Relaxed structures from a DFT study of the reaction N-MoCl4* + NH3 + NH3 → N-MoCl3(NH2)* + NH3·HCl (co-reactant's ligand exchange; following N-H* + MoCl5 → N-MoCl4* + HCl; the grafted Mo is bonded to one N of the surface; one surface proton has also moved) on β-Si3N4(0001) with 6.0 NH2 and 6.0 NH per nm²

They can include metastable forms and reference structures, such as a clean host or a free molecule. Learned potentials proposed many of the starting structures, and made any amorphous part.

A slab (Cl3H46MoN70Si45, net moment 1 μB), relaxed in r2SCAN+rVV10 with the first 60 atoms held:
165
Lattice="13.1581 0 0 -6.5791 11.3953 0 0 0 27.5" pbc="T T F"
H 10.907 0.976 6
H 6.859 1.361 6
H 1.971 1.461 6
H 4.328 4.775 6
H 0.28 5.159 6
H 8.55 5.26 6
H -2.251 8.573 6
H 6.859 8.958 6
H 1.971 9.058 6
H 4.546 1.866 6.36
H -0.657 2.727 6.36
H 9.268 3.005 6.359
H -2.033 5.664 6.36
H 5.922 6.525 6.36
H 2.69 6.803 6.359
H 4.546 9.463 6.36
H -0.657 10.323 6.36
H -3.89 10.602 6.359
N 8.772 0 7.197
Si 10.487 0.212 7.197
Si 7.731 1.378 7.197
Si 1.52 2.207 7.197
N -0.203 2.392 7.197
N 4.609 2.426 7.197
N 8.752 2.779 7.197
N 2.193 3.798 7.197
Si 3.908 4.011 7.197
Si 1.152 5.177 7.197
Si 8.099 6.006 7.197
N -1.97 6.225 7.197
N 6.376 6.19 7.197
N 2.173 6.577 7.197
N -4.386 7.597 7.197
Si -2.672 7.809 7.197
Si 7.731 8.975 7.197
Si 1.52 9.804 7.197
N -0.203 9.989 7.197
N 4.609 10.023 7.197
N -4.406 10.375 7.197
N 4.386 0 8.649
N 10.985 1.02 8.649
N 1.97 1.372 8.649
N 6.782 1.406 8.649
Si 5.059 1.591 8.649
Si -1.152 2.42 8.649
Si 9.251 3.586 8.649
N -2.193 3.798 8.649
N 4.406 4.818 8.649
N 0.203 5.205 8.649
N 8.549 5.171 8.649
Si -1.52 5.39 8.649
Si 5.427 6.218 8.649
Si 2.672 7.384 8.649
N 4.386 7.597 8.649
N -2.173 8.617 8.649
N 1.97 8.969 8.649
N 6.782 9.003 8.649
Si 5.059 9.188 8.649
Si -1.152 10.017 8.649
Si -3.908 11.183 8.649
N 8.774 -0.001 10.124
Si 10.495 0.197 10.105
Si 7.737 1.384 10.101
Si 1.507 2.207 10.106
N -0.221 2.397 10.1
N 4.614 2.411 10.094
N 8.756 2.792 10.091
N 2.19 3.8 10.124
Si 3.915 3.998 10.105
Si 1.166 5.191 10.097
Si 8.086 6.01 10.098
N -1.974 6.209 10.105
N 6.363 6.188 10.096
N 2.18 6.592 10.096
N -4.384 7.6 10.126
Si -2.67 7.807 10.1
Si 7.736 8.99 10.102
Si 1.511 9.804 10.104
N -0.216 9.986 10.091
N 4.622 10.009 10.097
N -4.394 10.386 10.096
N 8.564 5.188 11.549
Si -1.495 5.337 11.51
N 4.387 0 11.647
N 10.991 0.996 11.559
N 1.948 1.374 11.557
N 6.795 1.412 11.551
Si 5.076 1.59 11.56
Si -1.158 2.39 11.567
Si 9.233 3.591 11.553
N 4.413 4.798 11.552
N 0.21 5.233 11.558
Si 5.412 6.2 11.558
Si 2.671 7.403 11.56
N 4.39 7.595 11.648
N -2.148 8.593 11.559
N 1.956 8.973 11.555
N 6.8 9.007 11.556
Si 5.079 9.182 11.562
Si -1.149 10.019 11.556
Si -3.912 11.201 11.559
N 10.958 3.786 11.651
N -0.152 2.42 12.942
N 4.578 2.458 12.94
N 8.745 2.716 12.929
N 6.421 6.195 12.936
N 2.169 6.524 12.932
N -0.147 10.019 12.934
N 4.581 10.049 12.946
N -4.399 10.304 12.929
Si 10.482 0.221 13.032
Si 7.72 1.349 13.021
Si 1.544 2.2 13.035
Si 3.914 4.03 13.034
Si 1.18 5.145 13.005
Si 8.103 5.995 13.016
N -1.995 6.219 13.014
Si -2.71 7.909 13.031
Si 7.72 8.952 13.025
Si 1.549 9.796 13.032
N 2.205 3.789 13.132
N -4.376 7.58 13.151
N 2.199 11.39 13.167
H -2.656 5.609 13.549
H 4.184 1.832 13.642
H 9.507 2.662 13.606
H -1.167 6.22 13.637
H 4.173 9.416 13.635
H -0.48 10.701 13.617
H -0.549 2.949 13.714
H 2.891 6.523 13.653
H 6.059 6.822 13.653
H -3.713 10.361 13.678
N 10.882 1.13 14.436
N 6.728 1.27 14.424
N 2.104 1.393 14.441
N 4.309 4.931 14.435
N 0.194 5.196 14.422
N 8.756 5.17 14.364
N -2.185 8.702 14.438
N 6.752 8.854 14.439
N 2.116 8.983 14.432
H 8.501 4.211 14.539
H -1.212 8.97 14.483
H 6.07 2.013 14.605
H 6.084 9.587 14.624
H 1.738 0.478 14.654
H 11.834 1.356 14.68
H 5.273 5.096 14.674
H 1.759 8.069 14.676
H 8.962 5.674 15.215
H 10.345 0.907 15.262
H 7.183 0.964 15.272
H 2.119 1.985 15.267
H 3.745 4.732 15.254
H -2.459 8.25 15.304
H 7.234 8.568 15.28
H 2.146 9.553 15.267
Mo 0.025 5.091 16.157
N -0.847 3.387 16.622
Cl -2.122 6.036 16.601
Cl 2.004 3.95 16.796
H -1.827 3.352 16.869
H -0.322 2.618 17.013
Cl 0.963 7.053 17.074

A slab (Cl3H46MoN70Si45, net moment 1 μB), relaxed in r2SCAN+rVV10 with the first 60 atoms held:
165
Lattice="13.1581 0 0 -6.5791 11.3953 0 0 0 27.5" pbc="T T F"
H 10.907 0.976 6
H 6.859 1.361 6
H 1.971 1.461 6
H 4.328 4.775 6
H 0.28 5.159 6
H 8.55 5.26 6
H -2.251 8.573 6
H 6.859 8.958 6
H 1.971 9.058 6
H 4.546 1.866 6.36
H -0.657 2.727 6.36
H 9.268 3.005 6.359
H -2.033 5.664 6.36
H 5.922 6.525 6.36
H 2.69 6.803 6.359
H 4.546 9.463 6.36
H -0.657 10.323 6.36
H -3.89 10.602 6.359
N 8.772 0 7.197
Si 10.487 0.212 7.197
Si 7.731 1.378 7.197
Si 1.52 2.207 7.197
N -0.203 2.392 7.197
N 4.609 2.426 7.197
N 8.752 2.779 7.197
N 2.193 3.798 7.197
Si 3.908 4.011 7.197
Si 1.152 5.177 7.197
Si 8.099 6.006 7.197
N -1.97 6.225 7.197
N 6.376 6.19 7.197
N 2.173 6.577 7.197
N -4.386 7.597 7.197
Si -2.672 7.809 7.197
Si 7.731 8.975 7.197
Si 1.52 9.804 7.197
N -0.203 9.989 7.197
N 4.609 10.023 7.197
N -4.406 10.375 7.197
N 4.386 0 8.649
N 10.985 1.02 8.649
N 1.97 1.372 8.649
N 6.782 1.406 8.649
Si 5.059 1.591 8.649
Si -1.152 2.42 8.649
Si 9.251 3.586 8.649
N -2.193 3.798 8.649
N 4.406 4.818 8.649
N 0.203 5.205 8.649
N 8.549 5.171 8.649
Si -1.52 5.39 8.649
Si 5.427 6.218 8.649
Si 2.672 7.384 8.649
N 4.386 7.597 8.649
N -2.173 8.617 8.649
N 1.97 8.969 8.649
N 6.782 9.003 8.649
Si 5.059 9.188 8.649
Si -1.152 10.017 8.649
Si -3.908 11.183 8.649
N 8.773 0 10.12
Si 10.493 0.197 10.103
Si 7.735 1.385 10.102
Si 1.507 2.207 10.107
N -0.221 2.397 10.1
N 4.613 2.412 10.094
N 8.754 2.793 10.091
N 2.189 3.8 10.125
Si 3.914 3.998 10.106
Si 1.166 5.191 10.098
Si 8.086 6.01 10.099
N -1.975 6.209 10.103
N 6.364 6.185 10.098
N 2.181 6.592 10.095
N -4.383 7.6 10.126
Si -2.67 7.807 10.1
Si 7.737 8.991 10.102
Si 1.51 9.805 10.102
N -0.217 9.988 10.092
N 4.621 10.008 10.094
N -4.393 10.388 10.097
Si -1.497 5.336 11.508
N 4.387 0.002 11.646
N 10.988 0.994 11.556
N 1.946 1.377 11.561
N 6.793 1.42 11.553
Si 5.074 1.594 11.562
Si -1.162 2.388 11.565
Si 9.233 3.59 11.554
N 10.957 3.784 11.644
N 4.412 4.795 11.557
N 0.21 5.236 11.56
N 8.564 5.188 11.553
Si 5.413 6.196 11.561
Si 2.674 7.406 11.558
N 4.394 7.592 11.643
N -2.149 8.594 11.559
N 1.955 8.973 11.55
N 6.801 9.007 11.556
Si 5.081 9.179 11.557
Si -1.15 10.021 11.556
Si -3.912 11.205 11.561
N -0.158 2.426 12.94
N 4.57 2.458 12.942
N 8.745 2.727 12.939
N 6.42 6.189 12.945
N 2.181 6.528 12.932
N -0.151 10.018 12.936
N 4.577 10.042 12.936
N -4.394 10.305 12.93
Si 10.479 0.211 13.026
Si 7.72 1.356 13.022
Si 1.536 2.206 13.04
Si 3.904 4.03 13.039
Si 1.18 5.16 13.009
Si 8.104 5.997 13.016
N -2.005 6.212 13.004
Si -2.707 7.899 13.028
Si 7.721 8.955 13.024
Si 1.549 9.801 13.025
N 2.194 3.795 13.137
N 8.773 0 13.151
N -4.377 7.581 13.151
H -2.668 5.607 13.54
H 4.178 1.831 13.645
H 9.513 2.666 13.61
H -1.168 6.189 13.63
H 4.166 9.412 13.626
H -0.477 10.705 13.618
H -0.587 2.889 13.737
H 2.904 6.524 13.652
H 6.061 6.824 13.656
H -3.723 10.378 13.69
N 10.887 1.092 14.43
N 6.727 1.27 14.424
N 4.292 4.924 14.447
N 8.782 5.197 14.382
N 0.171 5.312 14.407
N 6.747 8.863 14.435
N 2.136 8.997 14.418
N 2.087 1.4 14.451
N -2.169 8.66 14.452
H -1.197 8.942 14.466
H 6.069 2.013 14.608
H 8.54 4.238 14.579
H 6.068 9.592 14.597
H 1.705 0.489 14.657
H 11.835 1.289 14.706
H 5.254 5.092 14.693
H 1.791 8.082 14.671
H 10.304 0.97 15.243
H 8.891 5.742 15.226
H 7.188 0.969 15.271
H 2.065 1.989 15.279
H 3.723 4.722 15.263
H -2.375 8.121 15.289
H 7.234 8.619 15.286
H 2.183 9.568 15.25
Mo 0.039 5.212 16.145
Cl -1.301 3.295 16.495
N -1.603 6.198 16.695
Cl 1.891 3.929 16.895
Cl 1.172 7.117 16.95
H -2.366 5.644 17.065
H -1.467 7.034 17.251

A slab (Cl3H46MoN70Si45, net moment 1 μB), relaxed in r2SCAN+rVV10 with the first 60 atoms held:
165
Lattice="13.1581 0 0 -6.5791 11.3953 0 0 0 27.5" pbc="T T F"
H 10.907 0.976 6
H 6.859 1.361 6
H 1.971 1.461 6
H 4.328 4.775 6
H 0.28 5.159 6
H 8.55 5.26 6
H -2.251 8.573 6
H 6.859 8.958 6
H 1.971 9.058 6
H 4.546 1.866 6.36
H -0.657 2.727 6.36
H 9.268 3.005 6.359
H -2.033 5.664 6.36
H 5.922 6.525 6.36
H 2.69 6.803 6.359
H 4.546 9.463 6.36
H -0.657 10.323 6.36
H -3.89 10.602 6.359
N 8.772 0 7.197
Si 10.487 0.212 7.197
Si 7.731 1.378 7.197
Si 1.52 2.207 7.197
N -0.203 2.392 7.197
N 4.609 2.426 7.197
N 8.752 2.779 7.197
N 2.193 3.798 7.197
Si 3.908 4.011 7.197
Si 1.152 5.177 7.197
Si 8.099 6.006 7.197
N -1.97 6.225 7.197
N 6.376 6.19 7.197
N 2.173 6.577 7.197
N -4.386 7.597 7.197
Si -2.672 7.809 7.197
Si 7.731 8.975 7.197
Si 1.52 9.804 7.197
N -0.203 9.989 7.197
N 4.609 10.023 7.197
N -4.406 10.375 7.197
N 4.386 0 8.649
N 10.985 1.02 8.649
N 1.97 1.372 8.649
N 6.782 1.406 8.649
Si 5.059 1.591 8.649
Si -1.152 2.42 8.649
Si 9.251 3.586 8.649
N -2.193 3.798 8.649
N 4.406 4.818 8.649
N 0.203 5.205 8.649
N 8.549 5.171 8.649
Si -1.52 5.39 8.649
Si 5.427 6.218 8.649
Si 2.672 7.384 8.649
N 4.386 7.597 8.649
N -2.173 8.617 8.649
N 1.97 8.969 8.649
N 6.782 9.003 8.649
Si 5.059 9.188 8.649
Si -1.152 10.017 8.649
Si -3.908 11.183 8.649
N 8.774 0 10.12
Si 10.494 0.198 10.104
Si 7.736 1.385 10.102
Si 1.508 2.207 10.105
N -0.219 2.397 10.099
N 4.614 2.411 10.095
N 8.754 2.792 10.09
N 2.19 3.8 10.125
Si 3.914 3.998 10.106
Si 1.166 5.191 10.097
Si 8.085 6.009 10.099
N -1.974 6.209 10.102
N 6.362 6.187 10.098
N 2.18 6.592 10.096
N -4.384 7.6 10.126
Si -2.67 7.807 10.101
Si 7.737 8.99 10.102
Si 1.51 9.805 10.102
N -0.217 9.985 10.093
N 4.622 10.009 10.096
N -4.392 10.385 10.096
Si -1.498 5.334 11.507
N 1.96 8.976 11.549
N 10.989 0.997 11.556
N 1.954 1.374 11.555
N 6.794 1.414 11.552
Si 5.077 1.591 11.562
Si -1.16 2.389 11.564
Si 9.231 3.591 11.553
N 10.957 3.783 11.644
N 4.408 4.798 11.556
N 0.21 5.234 11.559
N 8.56 5.188 11.551
Si 5.41 6.2 11.56
Si 2.673 7.407 11.557
N 4.391 7.597 11.647
N -2.148 8.589 11.564
N 6.801 9.008 11.556
Si 5.08 9.185 11.562
Si -1.146 10.014 11.562
Si -3.907 11.2 11.558
N -2.188 11.393 11.651
N -0.15 2.422 12.935
N 4.578 2.461 12.942
N 8.743 2.722 12.932
N 6.415 6.188 12.942
N 2.171 6.53 12.931
N -0.144 10.002 12.941
N 4.587 10.054 12.944
N -4.392 10.301 12.928
Si 10.484 0.224 13.032
Si 7.72 1.352 13.021
Si 1.545 2.201 13.03
Si 3.908 4.03 13.038
Si 1.181 5.154 13.006
Si 8.098 5.994 13.019
N -2.012 6.206 13.004
Si -2.709 7.894 13.033
Si 7.721 8.952 13.024
Si 1.557 9.801 13.025
N 2.198 3.792 13.141
N 8.779 0 13.156
N 8.779 7.579 13.152
H -2.685 5.597 13.526
H 4.189 1.836 13.648
H 9.508 2.667 13.607
H -1.186 6.169 13.64
H 4.178 9.423 13.635
H -0.485 10.666 13.637
H -0.567 2.888 13.735
H 2.89 6.541 13.654
H 6.051 6.811 13.661
H -3.703 10.353 13.674
N 10.884 1.13 14.434
N 6.73 1.267 14.426
N 2.109 1.38 14.433
N 8.755 5.179 14.371
N 0.162 5.268 14.403
N 6.752 8.863 14.439
N 2.157 8.993 14.416
N 4.284 4.918 14.453
N -2.185 8.658 14.459
H 1.736 0.454 14.589
H 6.078 2.014 14.612
H 8.526 4.216 14.555
H -1.203 8.882 14.55
H 6.088 9.602 14.617
H 11.833 1.314 14.719
H 5.237 5.074 14.738
H 1.76 8.101 14.676
H 10.306 0.972 15.247
H 3.653 4.79 15.238
H 8.967 5.686 15.219
H 2.183 9.577 15.242
H 7.192 0.962 15.27
H 1.965 1.937 15.269
H -2.516 8.231 15.318
H 7.238 8.593 15.282
Mo 0.096 5.218 16.15
Cl -0.224 2.894 16.567
Cl -2.164 5.58 16.787
Cl 0.493 7.463 16.796
N 1.885 4.892 16.894
H 2.131 3.987 17.273
H 2.405 5.643 17.329

A slab (Cl3H46MoN70Si45, net moment 1 μB), relaxed in r2SCAN+rVV10 with the first 60 atoms held:
165
Lattice="13.1581 0 0 -6.5791 11.3953 0 0 0 27.5" pbc="T T F"
H 10.907 0.976 6
H 6.859 1.361 6
H 1.971 1.461 6
H 4.328 4.775 6
H 0.28 5.159 6
H 8.55 5.26 6
H -2.251 8.573 6
H 6.859 8.958 6
H 1.971 9.058 6
H 4.546 1.866 6.36
H -0.657 2.727 6.36
H 9.268 3.005 6.359
H -2.033 5.664 6.36
H 5.922 6.525 6.36
H 2.69 6.803 6.359
H 4.546 9.463 6.36
H -0.657 10.323 6.36
H -3.89 10.602 6.359
N 8.772 0 7.197
Si 10.487 0.212 7.197
Si 7.731 1.378 7.197
Si 1.52 2.207 7.197
N -0.203 2.392 7.197
N 4.609 2.426 7.197
N 8.752 2.779 7.197
N 2.193 3.798 7.197
Si 3.908 4.011 7.197
Si 1.152 5.177 7.197
Si 8.099 6.006 7.197
N -1.97 6.225 7.197
N 6.376 6.19 7.197
N 2.173 6.577 7.197
N -4.386 7.597 7.197
Si -2.672 7.809 7.197
Si 7.731 8.975 7.197
Si 1.52 9.804 7.197
N -0.203 9.989 7.197
N 4.609 10.023 7.197
N -4.406 10.375 7.197
N 4.386 0 8.649
N 10.985 1.02 8.649
N 1.97 1.372 8.649
N 6.782 1.406 8.649
Si 5.059 1.591 8.649
Si -1.152 2.42 8.649
Si 9.251 3.586 8.649
N -2.193 3.798 8.649
N 4.406 4.818 8.649
N 0.203 5.205 8.649
N 8.549 5.171 8.649
Si -1.52 5.39 8.649
Si 5.427 6.218 8.649
Si 2.672 7.384 8.649
N 4.386 7.597 8.649
N -2.173 8.617 8.649
N 1.97 8.969 8.649
N 6.782 9.003 8.649
Si 5.059 9.188 8.649
Si -1.152 10.017 8.649
Si -3.908 11.183 8.649
N 8.774 0 10.122
Si 10.494 0.197 10.104
Si 7.736 1.385 10.103
Si 1.506 2.208 10.105
N -0.221 2.397 10.1
N 4.614 2.411 10.094
N 8.755 2.793 10.093
N 2.19 3.801 10.124
Si 3.915 3.997 10.106
Si 1.166 5.191 10.096
Si 8.086 6.009 10.1
N -1.975 6.21 10.102
N 6.363 6.184 10.098
N 2.18 6.592 10.096
N -4.385 7.6 10.125
Si -2.671 7.807 10.097
Si 7.737 8.99 10.102
Si 1.511 9.804 10.104
N -0.216 9.988 10.091
N 4.619 10.007 10.094
N -4.395 10.388 10.097
Si -1.498 5.34 11.51
N 4.386 0.003 11.647
N 10.99 0.993 11.559
N 1.947 1.379 11.559
N 6.796 1.417 11.554
Si 5.077 1.593 11.562
Si -1.162 2.388 11.566
Si 9.233 3.592 11.557
N 10.958 3.787 11.649
N 4.412 4.793 11.557
N 0.209 5.234 11.556
N 8.565 5.19 11.555
Si 5.413 6.194 11.562
Si 2.672 7.404 11.559
N 4.392 7.589 11.645
N -2.153 8.598 11.552
N 1.955 8.973 11.554
N 6.798 9.007 11.553
Si 5.078 9.177 11.556
Si -1.151 10.022 11.554
Si -3.913 11.205 11.559
N -0.155 2.429 12.94
N 4.578 2.459 12.942
N 8.748 2.724 12.94
N 6.423 6.186 12.945
N 2.173 6.527 12.934
N -0.151 10.015 12.933
N 4.576 10.039 12.935
N -4.406 10.315 12.931
Si 10.48 0.209 13.03
Si 7.722 1.353 13.024
Si 1.54 2.206 13.035
Si 3.909 4.028 13.04
Si 1.179 5.151 13.002
Si 8.107 6 13.022
N -2 6.228 13.005
Si -2.714 7.912 13.022
Si 7.715 8.96 13.023
Si 1.546 9.797 13.032
N 2.2 3.794 13.137
N -4.381 7.589 13.148
N 2.195 11.391 13.159
H -2.663 5.621 13.544
H 9.513 2.67 13.613
H -1.163 6.213 13.629
H 4.176 9.409 13.63
H -0.486 10.69 13.621
H 4.196 1.834 13.651
H -0.578 2.921 13.722
H 2.88 6.547 13.666
H 6.058 6.815 13.658
H -3.715 10.362 13.676
N 10.898 1.077 14.435
N 6.73 1.27 14.428
N 4.308 4.907 14.448
N 8.794 5.21 14.383
N 0.169 5.288 14.4
N -2.204 8.718 14.427
N 6.743 8.863 14.436
N 2.113 8.994 14.436
N 2.094 1.41 14.453
H -1.224 8.957 14.495
H 6.086 2.024 14.616
H 8.591 4.243 14.581
H 6.071 9.596 14.612
H 1.729 0.492 14.657
H 11.84 1.315 14.694
H 5.259 5.092 14.717
H 1.788 8.075 14.702
H 10.305 1.008 15.247
H 3.673 4.892 15.235
H 8.94 5.739 15.232
H 7.195 0.966 15.272
H 2.019 2.018 15.265
H -2.507 8.296 15.298
H 7.226 8.594 15.281
H 2.202 9.573 15.259
Mo 0.067 5.119 16.138
Cl -1.748 3.6 16.364
N 1.152 3.619 16.801
Cl 1.954 6.429 16.762
Cl -1.354 6.783 17.03
H 0.699 2.782 17.145
H 2.033 3.795 17.268

A slab (Cl3H46MoN70Si45, net moment 1 μB), relaxed in r2SCAN+rVV10 with the first 60 atoms held:
165
Lattice="13.1581 0 0 -6.5791 11.3953 0 0 0 27.5" pbc="T T F"
H 10.907 0.976 6
H 6.859 1.361 6
H 1.971 1.461 6
H 4.328 4.775 6
H 0.28 5.159 6
H 8.55 5.26 6
H -2.251 8.573 6
H 6.859 8.958 6
H 1.971 9.058 6
H 4.546 1.866 6.36
H -0.657 2.727 6.36
H 9.268 3.005 6.359
H -2.033 5.664 6.36
H 5.922 6.525 6.36
H 2.69 6.803 6.359
H 4.546 9.463 6.36
H -0.657 10.323 6.36
H -3.89 10.602 6.359
N 8.772 0 7.197
Si 10.487 0.212 7.197
Si 7.731 1.378 7.197
Si 1.52 2.207 7.197
N -0.203 2.392 7.197
N 4.609 2.426 7.197
N 8.752 2.779 7.197
N 2.193 3.798 7.197
Si 3.908 4.011 7.197
Si 1.152 5.177 7.197
Si 8.099 6.006 7.197
N -1.97 6.225 7.197
N 6.376 6.19 7.197
N 2.173 6.577 7.197
N -4.386 7.597 7.197
Si -2.672 7.809 7.197
Si 7.731 8.975 7.197
Si 1.52 9.804 7.197
N -0.203 9.989 7.197
N 4.609 10.023 7.197
N -4.406 10.375 7.197
N 4.386 0 8.649
N 10.985 1.02 8.649
N 1.97 1.372 8.649
N 6.782 1.406 8.649
Si 5.059 1.591 8.649
Si -1.152 2.42 8.649
Si 9.251 3.586 8.649
N -2.193 3.798 8.649
N 4.406 4.818 8.649
N 0.203 5.205 8.649
N 8.549 5.171 8.649
Si -1.52 5.39 8.649
Si 5.427 6.218 8.649
Si 2.672 7.384 8.649
N 4.386 7.597 8.649
N -2.173 8.617 8.649
N 1.97 8.969 8.649
N 6.782 9.003 8.649
Si 5.059 9.188 8.649
Si -1.152 10.017 8.649
Si -3.908 11.183 8.649
N 8.773 0 10.121
Si 10.493 0.197 10.103
Si 7.735 1.385 10.102
Si 1.508 2.208 10.107
N -0.22 2.397 10.1
N 4.613 2.411 10.094
N 8.753 2.793 10.091
N 2.19 3.801 10.125
Si 3.915 3.998 10.105
Si 1.166 5.191 10.097
Si 8.086 6.01 10.098
N -1.975 6.209 10.103
N 6.363 6.186 10.097
N 2.181 6.592 10.096
N -4.384 7.6 10.126
Si -2.671 7.806 10.099
Si 7.737 8.991 10.102
Si 1.51 9.805 10.103
N -0.217 9.986 10.093
N 4.621 10.009 10.095
N -4.394 10.388 10.097
Si -1.497 5.336 11.508
N 10.987 0.996 11.556
N 1.952 1.379 11.56
N 6.792 1.413 11.551
Si 5.074 1.59 11.561
Si -1.161 2.388 11.566
Si 9.231 3.591 11.555
N 10.957 3.784 11.648
N 4.412 4.797 11.554
N 0.21 5.234 11.559
N 8.564 5.19 11.552
Si 5.412 6.198 11.559
Si 2.673 7.406 11.558
N 4.392 7.594 11.646
N -2.151 8.592 11.559
N 1.958 8.974 11.55
N 6.8 9.008 11.556
Si 5.079 9.182 11.56
Si -1.149 10.016 11.559
Si -3.911 11.204 11.56
N -2.191 11.394 11.648
N -0.152 2.421 12.938
N 4.573 2.458 12.939
N 8.74 2.722 12.935
N 6.423 6.194 12.94
N 2.173 6.53 12.934
N -0.15 9.998 12.939
N 4.578 10.048 12.94
N -4.401 10.31 12.93
Si 10.476 0.217 13.026
Si 7.715 1.351 13.021
Si 1.543 2.206 13.038
Si 3.91 4.031 13.037
Si 1.179 5.157 13.009
Si 8.105 5.999 13.017
N -2.006 6.215 13.004
Si -2.707 7.9 13.029
Si 7.719 8.958 13.025
Si 1.549 9.796 13.027
N 2.199 3.796 13.143
N -4.377 7.585 13.156
N 2.192 11.391 13.153
H -2.671 5.606 13.534
H 4.189 1.833 13.647
H 9.508 2.656 13.604
H -1.172 6.179 13.633
H 4.168 9.417 13.63
H -0.495 10.656 13.639
H -0.572 2.882 13.74
H 2.897 6.531 13.652
H 6.059 6.82 13.656
H -3.724 10.383 13.685
N 10.872 1.12 14.427
N 6.727 1.267 14.426
N 4.315 4.928 14.434
N 8.773 5.186 14.373
N 0.161 5.278 14.402
N 6.746 8.868 14.437
N 2.142 8.991 14.423
N 2.1 1.402 14.453
N -2.191 8.676 14.453
H 6.076 2.013 14.619
H 8.533 4.226 14.561
H -1.206 8.869 14.573
H 6.071 9.599 14.603
H 1.699 0.499 14.661
H 11.821 1.314 14.706
H 5.279 5.088 14.675
H 1.759 8.092 14.678
H 10.304 0.948 15.244
H 8.987 5.706 15.211
H 7.183 0.948 15.268
H 2.053 1.993 15.277
H 3.737 4.778 15.254
H -2.566 8.278 15.304
H 7.228 8.612 15.287
H 2.171 9.571 15.251
Mo 0.005 5.217 16.141
Cl -0.572 2.945 16.534
N -1.885 5.584 16.617
Cl 0.332 7.467 16.809
H -2.45 4.805 16.932
Cl 2.112 4.698 17.069
H -2.081 6.42 17.153
